Relaxed surfaces of Sc3AlO6 (R-3)

Miller indices refer to the conventional cell with roughly a = 8.7 Å, c = 10.1 Å. A slab's termination, or an adsorbate's site, needn't be the most stable one. Unless it was free, the lattice is the bulk crystal's, which may come from another functional.

A (10-11) slab (8 Al, 48 O and 24 Sc atoms), relaxed in r2SCAN with the first 34 atoms held:
80
Lattice="8.3932 0 0 0 8.6809 0 0 0 26.9607" pbc="T T F"
Sc 0.062 1.346 11.538
O 6.742 2.701 11.518
O 0.859 3.35 11.493
Sc 4.259 5.687 11.538
O 2.546 7.041 11.518
O 5.055 7.69 11.493
Al 3.465 0 11.956
Al 7.662 4.34 11.956
O 1.875 0.991 12.419
O 4.384 1.64 12.394
Sc 2.671 2.994 12.374
O 6.071 5.331 12.419
O 0.188 5.98 12.394
Sc 6.868 7.335 12.374
O 7.407 0.568 13.161
O 3.21 4.908 13.161
Sc 6.044 2.143 13.48
Sc 1.848 6.483 13.48
O 7.556 3.692 13.771
O 3.36 8.032 13.771
O 2.261 2.855 14.436
O 6.457 7.195 14.436
Sc 1.986 0.796 14.592
Sc 6.182 5.137 14.592
O 4.964 3.423 14.718
O 0.767 7.763 14.718
Al 7.515 0 14.971
Al 3.319 4.34 14.971
O 5.87 0.918 15.225
O 1.674 5.258 15.225
Sc 0.455 3.544 15.351
Sc 4.652 7.885 15.351
O 0.18 1.485 15.507
O 4.377 5.826 15.507
O 0.079 4.882 7.629
Sc 1.62 6.36 7.641
O 3.167 7.845 7.743
O 6.595 7.215 8.368
O 2.563 2.877 8.451
Sc 2.218 0.805 8.629
Sc 6.579 5.217 8.576
O 0.77 7.755 8.636
O 5.327 3.544 8.681
Sc 0.76 3.607 9.144
Al 3.697 4.213 9.107
Sc 4.761 7.826 9.147
Al 7.582 8.587 9.096
O 2.107 5.297 9.222
O 6.056 0.773 9.285
O 0.321 1.498 9.308
O 4.619 5.813 9.447
O 3.458 0.625 10.126
O 7.774 4.978 10.173
Sc 5.176 2.18 10.334
Sc 0.882 6.518 10.528
O 3.772 3.751 10.826
O 7.981 8.101 10.818
O 3.341 0.72 16.099
O 7.506 4.989 16.07
Sc 4.79 2.221 16.392
Sc 0.705 6.581 16.582
O 3.384 3.72 16.743
O 7.616 8.137 16.799
O 2.383 7.069 17.503
Sc 8.206 1.309 17.627
O 0.448 3.372 17.643
O 4.762 7.738 17.618
O 6.392 2.811 17.671
Al 3.106 0.013 17.766
Al 7.34 4.545 17.79
Sc 3.923 5.606 17.764
O 1.618 0.953 18.304
O 8.216 6.032 18.343
Sc 2.382 3.005 18.351
O 5.832 5.344 18.412
Sc 6.627 7.327 18.381
O 4.063 1.541 18.465
O 6.869 0.619 19.23
Sc 5.658 2.101 19.318
O 3.217 4.43 19.263
